Relaxed point defects in Ni17Ti6Si3Ge4 (I4mm)

Each is one defect in a periodic cell, named by the atoms that it adds and removes. Nearby atoms may have rearranged, and its site needn't be the most stable one. Unless it was free, the lattice is the bulk crystal's, which may come from another functional.

One Ni vacancy (Ge16Ni67Si12Ti24), relaxed in r2SCAN:
119
Lattice="-7.9521 -7.9521 0 7.9521 -7.9521 0 0 0 11.356" pbc="T T T"
Ni 0 -7.952 0.417
Ni -2.097 -11.926 1.171
Ni 2.097 -11.926 1.171
Ni -3.974 -10.049 1.171
Ni 3.974 -10.049 1.171
Ni -3.974 -5.855 1.171
Ni 3.974 -5.855 1.171
Ni -2.097 -3.978 1.171
Ni 2.097 -3.978 1.171
Ni 0 -13.244 1.712
Ni 0 -10.543 1.7
Ni -5.292 -7.952 1.712
Ni -2.59 -7.952 1.7
Ni 2.59 -7.952 1.7
Ni 5.292 -7.952 1.712
Ni 0 -5.362 1.7
Ni 0 -2.66 1.712
Ti 0 0 2.146
Ge -2.017 -9.969 2.696
Ge 2.017 -9.969 2.696
Ti 0 -7.952 2.685
Ge -5.956 -5.956 2.677
Ge 5.956 -5.956 2.677
Ge -2.017 -5.935 2.696
Ge 2.017 -5.935 2.696
Ge -1.996 -1.996 2.677
Ge 1.996 -1.996 2.677
Ti -3.976 -3.976 3.235
Ti 3.976 -3.976 3.235
Ni -1.281 -11.936 3.669
Ni 1.281 -11.936 3.669
Ni -3.984 -9.233 3.669
Ni 3.984 -9.233 3.669
Ni -3.984 -6.671 3.669
Ni 3.984 -6.671 3.669
Ni -1.281 -3.968 3.669
Ni 1.281 -3.968 3.669
Ni 0 -14.042 4.201
Ni -6.09 -7.952 4.201
Ni 6.09 -7.952 4.201
Ni 0 -1.863 4.201
Ni 0 -9.867 4.265
Ni -1.915 -7.952 4.265
Ni 1.915 -7.952 4.265
Ni 0 -6.037 4.265
Ti -2.308 -10.26 5.494
Ti 2.308 -10.26 5.494
Ti -5.652 -5.652 5.467
Ti 5.652 -5.652 5.467
Ti -2.308 -5.644 5.494
Ti 2.308 -5.644 5.494
Ti -2.3 -2.3 5.467
Ti 2.3 -2.3 5.467
Si 0 0 5.532
Si 0 -11.951 5.558
Si -3.999 -7.952 5.558
Si 0 -7.952 5.562
Si 3.999 -7.952 5.558
Si 0 -3.953 5.558
Ni -3.976 -3.976 6.079
Ni 3.976 -3.976 6.079
Ni 0 -14.026 6.829
Ni 0 -9.84 6.848
Ni -6.074 -7.952 6.829
Ni -1.888 -7.952 6.848
Ni 1.888 -7.952 6.848
Ni 6.074 -7.952 6.829
Ni 0 -6.064 6.848
Ni 0 -1.878 6.829
Ni -1.366 -11.933 7.386
Ni 1.366 -11.933 7.386
Ni -3.981 -9.318 7.386
Ni 3.981 -9.318 7.386
Ni -3.981 -6.586 7.386
Ni 3.981 -6.586 7.386
Ni -1.366 -3.971 7.386
Ni 1.366 -3.971 7.386
Ti -3.976 -3.976 8.348
Ti 3.976 -3.976 8.348
Ge -1.966 -9.918 8.374
Ge 1.966 -9.918 8.374
Ge -5.991 -5.991 8.37
Ge -1.966 -5.986 8.374
Ge 1.966 -5.986 8.374
Ge 5.991 -5.991 8.37
Ge -1.961 -1.961 8.37
Ge 1.961 -1.961 8.37
Ti 0 -7.952 8.917
Ti 0 0 8.921
Ni 0 -10.664 9.342
Ni -2.712 -7.952 9.342
Ni 2.712 -7.952 9.342
Ni 0 -5.24 9.342
Ni 0 -13.252 9.373
Ni -5.3 -7.952 9.373
Ni 5.3 -7.952 9.373
Ni 0 -2.652 9.373
Ni -2.066 -11.949 9.949
Ni 2.066 -11.949 9.949
Ni -3.997 -10.018 9.949
Ni 3.997 -10.018 9.949
Ni -3.997 -5.886 9.949
Ni 3.997 -5.886 9.949
Ni -2.066 -3.955 9.949
Ni 2.066 -3.955 9.949
Si 0 -11.933 11.24
Ti -1.67 -9.622 11.161
Ti 1.67 -9.622 11.161
Si -3.981 -7.952 11.24
Si 3.981 -7.952 11.24
Ti -6.345 -6.345 11.219
Ti -1.67 -6.282 11.161
Ti 1.67 -6.282 11.161
Ti 6.345 -6.345 11.219
Si -3.976 -3.976 11.234
Si 0 -3.971 11.24
Si 3.976 -3.976 11.234
Ti -1.607 -1.607 11.219
Ti 1.607 -1.607 11.219
